Relaxed structures from a DFT study of an adlayer of CHC on Si-terminated TaSi2(10-12)

They can include metastable forms and reference structures, such as a clean host or a free molecule. Learned potentials proposed many of the starting structures, and made any amorphous part.

A slab (C12H6Si60Ta27), relaxed in rev-vdW-DF2 with the first 45 atoms held:
105
Lattice="14.3049 0 0 -4.6427 10.6756 0 0 0 25" pbc="T T F"
Si 10.787 1.638 6
Si 6.519 2.264 6.038
Si -0.298 5.197 6
Si 9.74 5.822 6.038
Si 2.923 8.755 6
Si -1.344 9.381 6.038
Si 13.721 0.529 6.488
Si 2.636 4.087 6.488
Si 5.857 7.646 6.488
Ta 8.317 0.564 6.88
Si 4.068 1.101 6.86
Ta 11.538 4.123 6.88
Si 7.289 4.66 6.86
Ta 0.454 7.681 6.88
Si 10.509 8.218 6.86
Ta 0.257 3.004 7.31
Ta 3.478 6.563 7.31
Ta 6.698 10.121 7.31
Ta 1.67 0.107 7.74
Ta 4.891 3.665 7.74
Ta 8.112 7.224 7.74
Si 9.069 3.049 7.759
Si -2.015 6.607 7.759
Si 1.205 10.166 7.759
Si 12.182 1.921 8.132
Si 1.098 5.48 8.132
Si 4.319 9.038 8.132
Si 6.761 2.045 8.581
Si 2.493 2.671 8.62
Si 9.981 5.604 8.581
Si 5.714 6.229 8.62
Si -1.103 9.162 8.581
Si 8.935 9.788 8.62
Si 9.695 0.936 9.069
Si -1.389 4.494 9.069
Si 1.831 8.053 9.069
Si 0.042 1.508 9.442
Si 3.263 5.067 9.442
Si 6.483 8.625 9.442
Ta 4.291 0.971 9.461
Ta 7.512 4.53 9.461
Ta 10.733 8.088 9.461
Ta 10.536 3.411 9.891
Ta -0.548 6.97 9.891
Ta 2.672 10.528 9.891
Ta 11.939 0.51 10.305
Si 5.058 3.46 10.334
Ta 0.866 4.085 10.321
Si 8.247 7.014 10.324
Ta 4.075 7.637 10.312
Si -2.827 10.574 10.305
Si 8.162 2.332 10.691
Si 11.403 5.852 10.681
Si 0.311 9.425 10.704
Si 12.795 3.019 11.151
Si 1.685 6.608 11.194
Si 4.899 10.17 11.17
Si 2.686 2.48 11.275
Si 5.911 6.034 11.289
Si 9.123 9.584 11.275
Si 5.683 1.229 11.597
Si -2.144 8.377 11.557
Si 8.865 4.875 11.671
Ta 0.312 1.377 12.023
Ta 3.514 4.949 12.021
Ta 6.705 8.517 12.008
Si 10.393 1.937 12.121
Si -0.733 5.55 12.208
Si 2.517 9.103 12.178
Ta 3.276 0.176 12.448
Ta 9.796 7.311 12.363
Ta 6.548 3.742 12.507
Ta 11.115 4.468 12.835
Ta 7.881 1 12.87
Ta 0.012 8.095 12.908
Si 11.944 0.228 12.976
Si 0.849 3.807 12.996
Si 4.058 7.356 12.982
Si 4.157 2.624 13.334
Si -3.722 9.711 13.354
Si 7.593 6.166 13.646
Si 12.979 2.882 13.722
Si 9.018 3.205 13.711
Si -2.272 6.984 13.701
Si 5.09 10.024 13.71
Si 0.982 10.405 13.671
Si 1.89 6.479 13.76
C 13.292 1.047 13.939
C 5.402 8.182 13.931
C 6.255 2.4 14.025
C 2.204 4.632 13.951
C -1.587 9.591 14.037
C 10.483 5.989 14.156
C 0.254 0.495 14.284
C 3.463 4.058 14.285
C 6.672 7.67 14.277
C 9.25 6.555 14.525
C 6.406 1.155 14.656
C -1.461 8.379 14.72
H 7.3 8.279 14.943
H 0.918 1.009 14.99
H 4.132 4.553 15.001
H 9.166 7.301 15.328
H 6.606 1.052 15.727
H -1.358 8.281 15.804

A slab (C12H6Si60Ta27), relaxed in rev-vdW-DF2 with the first 45 atoms held:
105
Lattice="14.3049 0 0 -4.6427 10.6756 0 0 0 25" pbc="T T F"
Si 10.787 1.638 6
Si 6.519 2.264 6.038
Si -0.298 5.197 6
Si 9.74 5.822 6.038
Si 2.923 8.755 6
Si -1.344 9.381 6.038
Si 13.721 0.529 6.488
Si 2.636 4.087 6.488
Si 5.857 7.646 6.488
Ta 8.317 0.564 6.88
Si 4.068 1.101 6.86
Ta 11.538 4.123 6.88
Si 7.289 4.66 6.86
Ta 0.454 7.681 6.88
Si 10.509 8.218 6.86
Ta 0.257 3.004 7.31
Ta 3.478 6.563 7.31
Ta 6.698 10.121 7.31
Ta 1.67 0.107 7.74
Ta 4.891 3.665 7.74
Ta 8.112 7.224 7.74
Si 9.069 3.049 7.759
Si -2.015 6.607 7.759
Si 1.205 10.166 7.759
Si 12.182 1.921 8.132
Si 1.098 5.48 8.132
Si 4.319 9.038 8.132
Si 6.761 2.045 8.581
Si 2.493 2.671 8.62
Si 9.981 5.604 8.581
Si 5.714 6.229 8.62
Si -1.103 9.162 8.581
Si 8.935 9.788 8.62
Si 9.695 0.936 9.069
Si -1.389 4.494 9.069
Si 1.831 8.053 9.069
Si 0.042 1.508 9.442
Si 3.263 5.067 9.442
Si 6.483 8.625 9.442
Ta 4.291 0.971 9.461
Ta 7.512 4.53 9.461
Ta 10.733 8.088 9.461
Ta 10.536 3.411 9.891
Ta -0.548 6.97 9.891
Ta 2.672 10.528 9.891
Ta 11.948 0.526 10.318
Si 5.036 3.445 10.318
Ta 0.864 4.085 10.318
Si 8.256 7.003 10.318
Ta 4.085 7.643 10.318
Si -2.828 10.562 10.317
Si 8.167 2.311 10.692
Si 11.387 5.869 10.692
Si 0.303 9.428 10.692
Si 12.772 3.056 11.187
Si 1.688 6.615 11.187
Si 4.909 10.173 11.187
Si 2.68 2.472 11.274
Si 5.9 6.03 11.275
Si 9.122 9.589 11.275
Si 5.68 1.218 11.599
Si 8.9 4.776 11.599
Si -2.184 8.334 11.6
Ta 0.29 1.39 12.024
Ta 3.51 4.949 12.024
Ta 6.731 8.507 12.024
Si 10.382 1.989 12.18
Si -0.702 5.548 12.179
Si 2.518 9.107 12.18
Ta 3.279 0.16 12.454
Ta 6.5 3.718 12.455
Ta 9.721 7.276 12.455
Ta 7.878 0.996 12.884
Ta 11.099 4.554 12.884
Ta 0.014 8.113 12.884
Si 11.93 0.257 12.993
Si 0.845 3.817 12.992
Si 4.065 7.376 12.993
Si 4.135 2.607 13.335
Si 7.355 6.166 13.334
Si -3.728 9.723 13.337
Si 12.971 2.922 13.747
Si 8.872 3.287 13.683
Si 1.886 6.482 13.748
Si -2.212 6.845 13.683
Si 5.108 10.04 13.748
Si 1.01 10.404 13.683
C 13.287 1.077 13.953
C 6.241 2.412 14.009
C 2.203 4.636 13.952
C 9.462 5.97 14.01
C 5.423 8.195 13.953
C -1.627 9.529 14.008
C 0.239 0.496 14.283
C 3.459 4.055 14.283
C 6.68 7.613 14.283
C 6.395 1.182 14.67
C 9.616 4.739 14.671
C -1.469 8.298 14.669
H 0.915 0.99 14.993
H 4.137 4.548 14.992
H 7.356 8.106 14.993
H 6.529 1.105 15.754
H 9.75 4.663 15.754
H -1.335 8.222 15.753

A slab (C14H7Si60Ta27), relaxed in rev-vdW-DF2 with the first 45 atoms held:
108
Lattice="14.3049 0 0 -4.6427 10.6756 0 0 0 25" pbc="T T F"
Si 10.787 1.638 6
Si 6.519 2.264 6.038
Si -0.298 5.197 6
Si 9.74 5.822 6.038
Si 2.923 8.755 6
Si -1.344 9.381 6.038
Si 13.721 0.529 6.488
Si 2.636 4.087 6.488
Si 5.857 7.646 6.488
Ta 8.317 0.564 6.88
Si 4.068 1.101 6.86
Ta 11.538 4.123 6.88
Si 7.289 4.66 6.86
Ta 0.454 7.681 6.88
Si 10.509 8.218 6.86
Ta 0.257 3.004 7.31
Ta 3.478 6.563 7.31
Ta 6.698 10.121 7.31
Ta 1.67 0.107 7.74
Ta 4.891 3.665 7.74
Ta 8.112 7.224 7.74
Si 9.069 3.049 7.759
Si -2.015 6.607 7.759
Si 1.205 10.166 7.759
Si 12.182 1.921 8.132
Si 1.098 5.48 8.132
Si 4.319 9.038 8.132
Si 6.761 2.045 8.581
Si 2.493 2.671 8.62
Si 9.981 5.604 8.581
Si 5.714 6.229 8.62
Si -1.103 9.162 8.581
Si 8.935 9.788 8.62
Si 9.695 0.936 9.069
Si -1.389 4.494 9.069
Si 1.831 8.053 9.069
Si 0.042 1.508 9.442
Si 3.263 5.067 9.442
Si 6.483 8.625 9.442
Ta 4.291 0.971 9.461
Ta 7.512 4.53 9.461
Ta 10.733 8.088 9.461
Ta 10.536 3.411 9.891
Ta -0.548 6.97 9.891
Ta 2.672 10.528 9.891
Ta 11.941 0.527 10.328
Si 5.043 3.461 10.316
Ta 0.85 4.083 10.298
Si 8.268 7.032 10.29
Ta 4.073 7.629 10.319
Si -2.801 10.563 10.327
Si 8.2 2.3 10.696
Si 11.385 5.861 10.693
Si 0.299 9.435 10.724
Si 12.789 3.048 11.183
Si 1.679 6.609 11.208
Si 4.915 10.15 11.162
Si 2.708 2.473 11.27
Si 5.914 6.035 11.277
Si 9.141 9.599 11.263
Si 8.937 4.863 11.581
Si -2.176 8.31 11.625
Si 5.656 1.329 11.673
Ta 0.309 1.368 12.033
Ta 3.527 4.955 11.999
Si -0.702 5.42 11.975
Ta 6.751 8.523 12.011
Si 2.501 9.066 12.127
Si 10.348 2.011 12.214
Ta 6.584 3.757 12.35
Ta 9.751 7.303 12.399
Ta 3.341 0.202 12.484
Ta 7.89 0.922 12.848
Ta 11.138 4.488 12.843
Si 1.113 3.676 12.856
Si 11.924 0.233 12.991
Si 4.079 7.35 12.985
Ta -0.009 8.11 12.955
Si 7.397 6.236 13.259
Si -3.693 9.745 13.354
Si 4.444 2.618 13.694
Si -1.198 2.844 13.666
C -1.34 5.623 13.728
Si 1.926 6.487 13.74
Si 5.098 10.008 13.728
Si 1.163 10.312 13.744
Si 8.805 3.709 13.817
C 2.247 4.638 13.917
C 5.431 8.177 13.94
C 13.269 1.044 13.98
Si -2.484 7.049 14.058
C -1.624 9.673 14.066
C 7.387 2.533 14.156
C 10.159 6.205 14.22
C 0.238 0.488 14.303
C 3.529 4.151 14.284
C 6.699 7.627 14.278
C 6.107 3.029 14.528
C -1.413 4.431 14.543
C 9.833 4.946 14.794
C -1.486 8.476 14.779
H 0.905 1.002 15.006
H 4.127 4.752 14.984
H 7.357 8.133 14.996
H 6.011 3.814 15.292
H -1.712 4.484 15.596
H 10.192 4.639 15.783
H -1.165 8.45 15.827

A slab (C14H7Si60Ta27), relaxed in rev-vdW-DF2 with the first 45 atoms held:
108
Lattice="14.3049 0 0 -4.6427 10.6756 0 0 0 25" pbc="T T F"
Si 10.787 1.638 6
Si 6.519 2.264 6.038
Si -0.298 5.197 6
Si 9.74 5.822 6.038
Si 2.923 8.755 6
Si -1.344 9.381 6.038
Si 13.721 0.529 6.488
Si 2.636 4.087 6.488
Si 5.857 7.646 6.488
Ta 8.317 0.564 6.88
Si 4.068 1.101 6.86
Ta 11.538 4.123 6.88
Si 7.289 4.66 6.86
Ta 0.454 7.681 6.88
Si 10.509 8.218 6.86
Ta 0.257 3.004 7.31
Ta 3.478 6.563 7.31
Ta 6.698 10.121 7.31
Ta 1.67 0.107 7.74
Ta 4.891 3.665 7.74
Ta 8.112 7.224 7.74
Si 9.069 3.049 7.759
Si -2.015 6.607 7.759
Si 1.205 10.166 7.759
Si 12.182 1.921 8.132
Si 1.098 5.48 8.132
Si 4.319 9.038 8.132
Si 6.761 2.045 8.581
Si 2.493 2.671 8.62
Si 9.981 5.604 8.581
Si 5.714 6.229 8.62
Si -1.103 9.162 8.581
Si 8.935 9.788 8.62
Si 9.695 0.936 9.069
Si -1.389 4.494 9.069
Si 1.831 8.053 9.069
Si 0.042 1.508 9.442
Si 3.263 5.067 9.442
Si 6.483 8.625 9.442
Ta 4.291 0.971 9.461
Ta 7.512 4.53 9.461
Ta 10.733 8.088 9.461
Ta 10.536 3.411 9.891
Ta -0.548 6.97 9.891
Ta 2.672 10.528 9.891
Ta 11.941 0.514 10.321
Si 5.066 3.462 10.327
Ta 0.867 4.082 10.304
Si 8.257 7.016 10.344
Ta 4.072 7.638 10.311
Si -2.824 10.553 10.305
Si 8.17 2.34 10.694
Si 11.373 5.857 10.693
Si 0.299 9.419 10.717
Si 12.799 3.045 11.175
Si 1.689 6.602 11.217
Si 4.894 10.174 11.171
Si 2.713 2.469 11.264
Si 5.927 6.038 11.267
Si 9.127 9.563 11.279
Si 5.688 1.223 11.591
Si -2.156 8.304 11.609
Si 8.861 4.878 11.67
Si -0.685 5.399 11.945
Ta 0.319 1.354 12.036
Ta 3.546 4.939 12.019
Ta 6.697 8.52 12.008
Si 10.419 1.951 12.138
Si 2.495 9.112 12.163
Ta 3.291 0.181 12.435
Ta 9.804 7.298 12.415
Ta 6.545 3.746 12.5
Ta 7.873 1.013 12.88
Si 1.111 3.666 12.872
Ta 11.133 4.505 12.854
Ta 0.014 8.082 12.945
Si 11.934 0.203 13.001
Si 4.022 7.365 12.966
Si 4.178 2.608 13.373
Si -3.707 9.706 13.382
Si 7.47 6.147 13.617
Si -1.224 2.824 13.669
Si 9.009 3.232 13.686
C -1.285 5.603 13.688
Si 5.07 10.047 13.712
Si 0.974 10.395 13.672
Si 1.918 6.485 13.776
C 2.245 4.641 13.939
C 5.344 8.206 13.918
C 13.279 1.027 13.98
C 6.216 2.401 14.015
C -1.605 9.671 14.047
Si -2.414 7.019 14.062
C 0.255 0.481 14.303
C 3.513 4.079 14.292
C 10.354 6.035 14.298
C 6.585 7.655 14.278
C -1.388 4.427 14.53
C 9.068 6.511 14.542
C 6.391 1.151 14.648
C -1.418 8.479 14.763
H 0.924 1.008 14.994
H 4.165 4.564 15.03
H 7.222 8.241 14.956
H 8.931 7.298 15.298
H -1.703 4.512 15.576
H 6.603 1.055 15.716
H -1.161 8.47 15.829

A slab (C20H10Si60Ta27), relaxed in rev-vdW-DF2 with the first 45 atoms held:
117
Lattice="14.3049 0 0 -4.6427 10.6756 0 0 0 25" pbc="T T F"
Si 10.787 1.638 6
Si 6.519 2.264 6.038
Si -0.298 5.197 6
Si 9.74 5.822 6.038
Si 2.923 8.755 6
Si -1.344 9.381 6.038
Si 13.721 0.529 6.488
Si 2.636 4.087 6.488
Si 5.857 7.646 6.488
Ta 8.317 0.564 6.88
Si 4.068 1.101 6.86
Ta 11.538 4.123 6.88
Si 7.289 4.66 6.86
Ta 0.454 7.681 6.88
Si 10.509 8.218 6.86
Ta 0.257 3.004 7.31
Ta 3.478 6.563 7.31
Ta 6.698 10.121 7.31
Ta 1.67 0.107 7.74
Ta 4.891 3.665 7.74
Ta 8.112 7.224 7.74
Si 9.069 3.049 7.759
Si -2.015 6.607 7.759
Si 1.205 10.166 7.759
Si 12.182 1.921 8.132
Si 1.098 5.48 8.132
Si 4.319 9.038 8.132
Si 6.761 2.045 8.581
Si 2.493 2.671 8.62
Si 9.981 5.604 8.581
Si 5.714 6.229 8.62
Si -1.103 9.162 8.581
Si 8.935 9.788 8.62
Si 9.695 0.936 9.069
Si -1.389 4.494 9.069
Si 1.831 8.053 9.069
Si 0.042 1.508 9.442
Si 3.263 5.067 9.442
Si 6.483 8.625 9.442
Ta 4.291 0.971 9.461
Ta 7.512 4.53 9.461
Ta 10.733 8.088 9.461
Ta 10.536 3.411 9.891
Ta -0.548 6.97 9.891
Ta 2.672 10.528 9.891
Ta 11.941 0.51 10.316
Si 5.045 3.426 10.296
Ta 4.081 7.654 10.348
Si -2.826 10.55 10.305
Ta 0.845 4.048 10.354
Si 8.301 7.029 10.367
Si 8.175 2.316 10.675
Si 11.339 5.875 10.705
Si 0.312 9.391 10.721
Si 2.734 2.465 11.219
Si 6.015 6.131 11.156
Si 1.703 6.545 11.219
Si 4.891 10.176 11.18
Si 12.761 3.018 11.256
Si 9.159 9.579 11.282
Si 5.654 1.171 11.588
Si -2.143 8.29 11.638
Si 8.855 4.869 11.712
Si -0.76 5.369 11.859
Ta 0.378 1.374 12.001
Ta 3.669 4.913 12.038
Si 10.336 1.962 12.08
Ta 6.751 8.57 12.054
Si 2.495 9.08 12.127
Ta 3.287 0.159 12.43
Ta 6.495 3.662 12.459
Ta 9.822 7.306 12.462
Ta 7.85 0.983 12.838
Ta 11.053 4.463 12.923
Ta 0.065 8 12.943
Si 11.922 0.339 12.961
C 5.545 5.638 12.972
Si 4.267 7.332 13.029
Si 0.897 3.679 13.12
Si 4.137 2.489 13.36
Si -3.728 9.77 13.358
C -1.122 5.522 13.646
Si 5.083 10.218 13.713
Si 0.996 10.316 13.669
Si 2.083 6.49 13.755
C 13.278 1.166 13.945
C 6.187 2.281 13.944
C 2.315 4.614 13.909
C 6.494 5.327 14.002
C 5.42 8.421 14.011
C -1.578 9.617 14.029
Si 8.874 3.03 14.083
Si 7.722 6.694 14.083
Si -2.203 6.924 14.101
C 0.198 0.54 14.299
C 3.527 3.985 14.266
C 10.5 6.164 14.339
C -0.467 4.347 14.372
Si 12.693 2.842 14.546
C 6.738 8.181 14.463
C 6.392 1.072 14.641
C 10.811 3.352 14.711
C 9.372 6.837 14.821
C -1.356 8.459 14.785
H 0.86 1 15.047
H 4.223 4.478 14.96
H 6.151 4.94 14.971
H 7.258 8.978 15.014
H 0.024 4.61 15.325
H 9.511 7.679 15.519
H 6.625 1.043 15.709
C 8.269 3.553 15.744
C 11.352 2.818 15.814
H -1.101 8.506 15.85
H 10.948 2.367 16.719
C 7.911 3.797 16.885
H 7.596 4.029 17.882

A slab (C20H10Si60Ta27), relaxed in rev-vdW-DF2 with the first 45 atoms held:
117
Lattice="14.3049 0 0 -4.6427 10.6756 0 0 0 25" pbc="T T F"
Si 10.787 1.638 6
Si 6.519 2.264 6.038
Si -0.298 5.197 6
Si 9.74 5.822 6.038
Si 2.923 8.755 6
Si -1.344 9.381 6.038
Si 13.721 0.529 6.488
Si 2.636 4.087 6.488
Si 5.857 7.646 6.488
Ta 8.317 0.564 6.88
Si 4.068 1.101 6.86
Ta 11.538 4.123 6.88
Si 7.289 4.66 6.86
Ta 0.454 7.681 6.88
Si 10.509 8.218 6.86
Ta 0.257 3.004 7.31
Ta 3.478 6.563 7.31
Ta 6.698 10.121 7.31
Ta 1.67 0.107 7.74
Ta 4.891 3.665 7.74
Ta 8.112 7.224 7.74
Si 9.069 3.049 7.759
Si -2.015 6.607 7.759
Si 1.205 10.166 7.759
Si 12.182 1.921 8.132
Si 1.098 5.48 8.132
Si 4.319 9.038 8.132
Si 6.761 2.045 8.581
Si 2.493 2.671 8.62
Si 9.981 5.604 8.581
Si 5.714 6.229 8.62
Si -1.103 9.162 8.581
Si 8.935 9.788 8.62
Si 9.695 0.936 9.069
Si -1.389 4.494 9.069
Si 1.831 8.053 9.069
Si 0.042 1.508 9.442
Si 3.263 5.067 9.442
Si 6.483 8.625 9.442
Ta 4.291 0.971 9.461
Ta 7.512 4.53 9.461
Ta 10.733 8.088 9.461
Ta 10.536 3.411 9.891
Ta -0.548 6.97 9.891
Ta 2.672 10.528 9.891
Ta 11.937 0.483 10.277
Si 8.269 7.032 10.339
Ta 4.066 7.614 10.294
Si -2.846 10.541 10.317
Si 5.104 3.492 10.351
Ta 0.868 4.084 10.403
Si 8.184 2.315 10.698
Si 11.367 5.853 10.684
Si 0.304 9.405 10.713
Si 2.804 2.597 11.247
Si 12.807 3.004 11.223
Si 5.99 6.051 11.228
Si 1.681 6.597 11.246
Si 4.912 10.169 11.184
Si 9.162 9.559 11.251
Si 5.689 1.293 11.562
Si 8.914 4.915 11.577
Si -2.189 8.249 11.625
Si -0.795 5.404 11.869
Ta 3.675 5.034 12.027
Ta 6.744 8.529 11.999
Ta 0.398 1.338 12.079
Si 10.35 1.922 12.086
Si 2.508 9.136 12.165
Ta 9.814 7.263 12.427
Ta 3.247 0.141 12.47
Ta 6.646 3.743 12.52
Ta 11.103 4.419 12.819
Si 11.919 0.265 12.916
Ta 7.885 0.963 12.885
Si 4.128 7.518 12.904
Ta 0.029 8.115 13.038
C 2.183 2.055 13.116
Si 1.213 3.885 13.123
Si -3.864 9.581 13.434
Si 7.471 6.159 13.61
Si 0.96 10.513 13.59
C -1.086 5.483 13.689
C 13.274 1.088 13.928
Si 12.792 2.881 13.932
Si 4.513 3.147 13.87
Si 8.988 3.266 13.855
C 5.42 8.329 13.942
C 3.266 1.799 14.046
Si 2.189 6.793 13.98
C -1.817 9.488 13.965
Si 5.171 10.199 14.003
C 6.345 2.427 14.089
C 2.437 4.949 14.065
Si -2.352 6.744 14.159
C 0.161 0.428 14.315
C -0.302 4.296 14.299
C 10.346 5.896 14.29
C 6.625 7.696 14.285
C 3.748 4.671 14.52
C 9.084 6.444 14.546
C 6.367 1.145 14.693
C 9.11 1.644 14.724
C 1.098 8.219 14.839
C -1.616 8.371 14.769
H 0.835 0.908 15.037
H 4.331 5.44 15.047
H 7.3 8.236 14.968
H 3.033 1.429 15.057
H 0.056 4.433 15.332
H 8.982 7.19 15.347
C 9.909 0.794 15.399
C 2.092 7.832 15.598
H 6.571 1 15.759
H -1.23 8.47 15.79
H 10.565 1.023 16.249
H 2.701 8.175 16.431

A slab (C20H10Si60Ta27), relaxed in rev-vdW-DF2 with the first 45 atoms held:
117
Lattice="14.3049 0 0 -4.6427 10.6756 0 0 0 25" pbc="T T F"
Si 10.787 1.638 6
Si 6.519 2.264 6.038
Si -0.298 5.197 6
Si 9.74 5.822 6.038
Si 2.923 8.755 6
Si -1.344 9.381 6.038
Si 13.721 0.529 6.488
Si 2.636 4.087 6.488
Si 5.857 7.646 6.488
Ta 8.317 0.564 6.88
Si 4.068 1.101 6.86
Ta 11.538 4.123 6.88
Si 7.289 4.66 6.86
Ta 0.454 7.681 6.88
Si 10.509 8.218 6.86
Ta 0.257 3.004 7.31
Ta 3.478 6.563 7.31
Ta 6.698 10.121 7.31
Ta 1.67 0.107 7.74
Ta 4.891 3.665 7.74
Ta 8.112 7.224 7.74
Si 9.069 3.049 7.759
Si -2.015 6.607 7.759
Si 1.205 10.166 7.759
Si 12.182 1.921 8.132
Si 1.098 5.48 8.132
Si 4.319 9.038 8.132
Si 6.761 2.045 8.581
Si 2.493 2.671 8.62
Si 9.981 5.604 8.581
Si 5.714 6.229 8.62
Si -1.103 9.162 8.581
Si 8.935 9.788 8.62
Si 9.695 0.936 9.069
Si -1.389 4.494 9.069
Si 1.831 8.053 9.069
Si 0.042 1.508 9.442
Si 3.263 5.067 9.442
Si 6.483 8.625 9.442
Ta 4.291 0.971 9.461
Ta 7.512 4.53 9.461
Ta 10.733 8.088 9.461
Ta 10.536 3.411 9.891
Ta -0.548 6.97 9.891
Ta 2.672 10.528 9.891
Ta 11.936 0.483 10.276
Si 5.106 3.483 10.348
Si 8.268 7.034 10.341
Ta 4.066 7.623 10.299
Si -2.847 10.542 10.316
Ta 0.865 4.074 10.397
Si 8.18 2.314 10.698
Si 11.368 5.855 10.685
Si 0.297 9.403 10.725
Si 2.809 2.595 11.243
Si 12.803 3.002 11.225
Si 5.993 6.056 11.231
Si 1.684 6.561 11.191
Si 4.912 10.174 11.184
Si 9.157 9.556 11.254
Si 5.679 1.28 11.572
Si 8.914 4.915 11.576
Si -2.186 8.259 11.631
Si -0.795 5.401 11.863
Ta 3.683 5.037 12.024
Ta 6.74 8.53 12.005
Ta 0.388 1.332 12.077
Si 10.348 1.924 12.085
Si 2.512 9.14 12.179
Ta 9.815 7.262 12.429
Ta 3.224 0.146 12.475
Ta 6.647 3.74 12.519
Ta 11.101 4.424 12.82
Si 11.92 0.268 12.914
Ta 7.884 0.961 12.883
Si 4.151 7.515 12.917
Ta 0.019 8.076 13.038
C 2.185 2.062 13.108
Si 1.196 3.859 13.121
Si -3.854 9.59 13.427
Si 7.47 6.154 13.623
Si 0.949 10.488 13.579
C -1.077 5.506 13.682
Si 2.111 6.718 13.669
C 13.27 1.094 13.932
Si 12.784 2.887 13.94
Si 4.516 3.154 13.879
Si 8.984 3.268 13.85
C 3.262 1.812 14.045
C 2.433 4.939 14.023
C 5.419 8.331 13.964
C -1.821 9.522 14
Si 5.169 10.2 14.005
C 6.337 2.412 14.079
Si -2.357 6.763 14.15
C 0.155 0.429 14.314
C -0.308 4.307 14.298
C 10.349 5.896 14.288
C 6.635 7.701 14.289
C 3.743 4.688 14.504
C 9.087 6.447 14.546
C 6.361 1.127 14.678
C 9.111 1.647 14.72
C -1.608 8.389 14.774
H 0.83 0.905 15.039
H 4.316 5.477 15.009
C 1.083 7.894 14.958
H 7.315 8.246 14.962
H 3.023 1.445 15.055
H 0.054 4.446 15.329
H 8.99 7.203 15.339
C 9.911 0.799 15.395
H 6.561 0.981 15.745
H -1.189 8.46 15.783
C 1.74 7.746 16.005
H 10.568 1.03 16.244
H 2.317 7.655 16.906

A slab (C24H12Si60Ta27), relaxed in rev-vdW-DF2 with the first 45 atoms held:
123
Lattice="14.3049 0 0 -4.6427 10.6756 0 0 0 25" pbc="T T F"
Si 10.787 1.638 6
Si 6.519 2.264 6.038
Si -0.298 5.197 6
Si 9.74 5.822 6.038
Si 2.923 8.755 6
Si -1.344 9.381 6.038
Si 13.721 0.529 6.488
Si 2.636 4.087 6.488
Si 5.857 7.646 6.488
Ta 8.317 0.564 6.88
Si 4.068 1.101 6.86
Ta 11.538 4.123 6.88
Si 7.289 4.66 6.86
Ta 0.454 7.681 6.88
Si 10.509 8.218 6.86
Ta 0.257 3.004 7.31
Ta 3.478 6.563 7.31
Ta 6.698 10.121 7.31
Ta 1.67 0.107 7.74
Ta 4.891 3.665 7.74
Ta 8.112 7.224 7.74
Si 9.069 3.049 7.759
Si -2.015 6.607 7.759
Si 1.205 10.166 7.759
Si 12.182 1.921 8.132
Si 1.098 5.48 8.132
Si 4.319 9.038 8.132
Si 6.761 2.045 8.581
Si 2.493 2.671 8.62
Si 9.981 5.604 8.581
Si 5.714 6.229 8.62
Si -1.103 9.162 8.581
Si 8.935 9.788 8.62
Si 9.695 0.936 9.069
Si -1.389 4.494 9.069
Si 1.831 8.053 9.069
Si 0.042 1.508 9.442
Si 3.263 5.067 9.442
Si 6.483 8.625 9.442
Ta 4.291 0.971 9.461
Ta 7.512 4.53 9.461
Ta 10.733 8.088 9.461
Ta 10.536 3.411 9.891
Ta -0.548 6.97 9.891
Ta 2.672 10.528 9.891
Ta 11.934 0.497 10.305
Si 5.085 3.465 10.308
Si 8.313 7.022 10.347
Ta 4.07 7.637 10.338
Si -2.84 10.533 10.306
Ta 0.858 4.057 10.396
Si 8.178 2.307 10.675
Si 11.342 5.858 10.699
Si 0.32 9.394 10.713
Si 6.051 6.155 11.126
Si 12.786 3.005 11.25
Si 1.7 6.587 11.233
Si 9.18 9.553 11.214
Si 4.898 10.171 11.172
Si 2.808 2.58 11.26
Si 5.636 1.254 11.588
Si -2.155 8.26 11.624
Si 8.876 4.858 11.717
Si -0.783 5.364 11.862
Ta 0.417 1.332 12.042
Ta 3.748 4.989 12.048
Ta 6.785 8.585 12.045
Si 10.33 1.952 12.061
Si 2.531 9.108 12.159
Ta 3.264 0.111 12.445
Ta 6.555 3.676 12.45
Ta 9.841 7.272 12.437
Si 11.913 0.337 12.939
Ta 7.847 0.988 12.857
Ta 11.071 4.403 12.915
C 5.645 5.707 12.941
Si 4.275 7.471 12.993
Ta 0.087 8.081 13.039
Si 1.122 3.818 13.113
C 2.108 1.978 13.17
Si -3.829 9.617 13.363
Si 0.978 10.463 13.589
C -1.007 5.454 13.681
Si 5.118 10.279 13.735
Si 4.411 2.982 13.796
C 13.289 1.127 13.924
C 6.283 2.359 14.031
C 2.381 4.89 14.014
C 6.574 5.4 13.974
Si 2.255 6.757 13.972
C 5.468 8.478 14.013
C -1.765 9.502 13.973
C 3.156 1.694 14.105
Si 8.947 3.033 14.072
Si -2.167 6.796 14.102
Si 7.784 6.764 14.074
C 0.152 0.418 14.289
C 10.512 6.087 14.306
C -0.33 4.268 14.378
Si 12.78 2.814 14.523
C 3.656 4.52 14.477
C 6.788 8.242 14.46
C 6.38 1.1 14.682
C 10.907 3.318 14.723
C 9.439 6.828 14.814
C -1.542 8.409 14.794
H 6.231 5.001 14.938
C 1.121 8.133 14.86
H 0.822 0.854 15.045
H 4.24 5.266 15.035
H 7.303 9.046 15.007
H 2.93 1.331 15.118
H 0.133 4.522 15.347
H 9.642 7.645 15.526
C 8.356 3.582 15.733
C 2.064 7.715 15.655
H 6.587 1.006 15.752
C 11.467 2.808 15.824
H -1.194 8.518 15.828
H 2.635 7.996 16.536
H 11.082 2.393 16.754
C 8.012 3.844 16.875
H 7.712 4.091 17.873
